Relaxed structures: Cmcm CaAg(010) on P63/mmc Ru(0001)

2 cells of CaAg(010) on 6 of Ru(0001), with [001] along [1-100]; the film is strained by +1.7% and −0.4% in the plane and −0.5% along its normal. The learned potential PET-MAD placed the film on the substrate, for up to three pairs of terminations. DFT then relaxed up to 6 Å on each side of the interface, with the rest of the substrate held and the rest of the film rigid, and the same atoms of each slab alone.

The interface (12 Ag, 12 Ca and 36 Ru atoms), relaxed in r2SCAN+rVV10:
60
Lattice="0 4.6751 0 -8.0975 0 0 0 0 40.32" pbc="T T F"
Ru -8.097 1.557 6.671
Ru -5.397 1.557 6.671
Ru -2.698 1.557 6.671
Ru -6.747 3.895 6.671
Ru -4.048 3.895 6.671
Ru -1.349 3.895 6.671
Ru -6.748 0.779 8.723
Ru -4.049 0.779 8.723
Ru -1.349 0.779 8.723
Ru -5.398 3.117 8.723
Ru -2.699 3.117 8.723
Ru 0 3.117 8.723
Ru -5.399 1.557 10.874
Ru -2.7 1.557 10.874
Ru -0.001 1.557 10.874
Ru -6.749 3.895 10.874
Ru -4.049 3.895 10.874
Ru -1.35 3.895 10.874
Ru -6.749 0.774 13.035
Ru -4.051 0.77 13.031
Ru -1.347 0.772 13.033
Ru -8.096 3.105 13.041
Ru -5.4 3.105 13.038
Ru -2.699 3.103 13.033
Ru -4.046 3.881 15.143
Ru -1.355 3.887 15.145
Ru -8.096 1.556 15.177
Ru -5.4 1.554 15.168
Ru -2.699 1.552 15.154
Ru -6.746 3.9 15.151
Ru -4.024 0.709 17.2
Ru -1.383 0.73 17.215
Ru -6.736 0.766 17.242
Ru -5.418 3.146 17.209
Ru -2.692 3.104 17.227
Ru -8.085 3.169 17.2
Ca -4.492 1.941 19.723
Ca -0.42 1.889 19.72
Ag -6.513 4.199 19.771
Ag -2.466 4.314 19.769
Ag -6.508 1.92 21.939
Ag -2.456 1.924 21.926
Ca -4.482 4.262 22.578
Ca -0.435 4.253 22.578
Ca -6.506 1.921 25.038
Ca -2.457 1.921 25.038
Ag -4.481 4.258 25.81
Ag -0.433 4.258 25.81
Ag -4.481 1.921 27.45
Ag -0.433 1.921 27.45
Ca -6.506 4.258 28.222
Ca -2.457 4.258 28.222
Ca -4.485 1.92 30.625
Ca -0.436 1.92 30.625
Ag -6.506 4.258 31.379
Ag -2.457 4.258 31.379
Ag -6.508 1.922 32.99
Ag -2.459 1.922 32.99
Ca -4.48 4.259 33.752
Ca -0.431 4.259 33.752

The strained slab of Cmcm CaAg(010) alone (12 Ag and 12 Ca atoms), relaxed in r2SCAN+rVV10:
24
Lattice="0 4.6751 0 -8.0975 0 0 0 0 28" pbc="T T F"
Ca -4.471 1.931 6.878
Ca -0.422 1.931 6.878
Ag -6.498 4.269 7.64
Ag -2.449 4.269 7.64
Ag -6.497 1.932 9.251
Ag -2.448 1.932 9.251
Ca -4.474 4.269 10.005
Ca -0.425 4.269 10.005
Ca -6.495 1.933 12.408
Ca -2.446 1.933 12.408
Ag -4.47 4.271 13.18
Ag -0.422 4.271 13.18
Ag -4.47 1.933 14.82
Ag -0.422 1.933 14.82
Ca -6.495 4.271 15.593
Ca -2.446 4.271 15.593
Ca -4.474 1.933 17.995
Ca -0.425 1.933 17.995
Ag -6.495 4.271 18.749
Ag -2.446 4.271 18.749
Ag -6.497 1.935 20.36
Ag -2.448 1.935 20.36
Ca -4.469 4.272 21.122
Ca -0.42 4.272 21.122
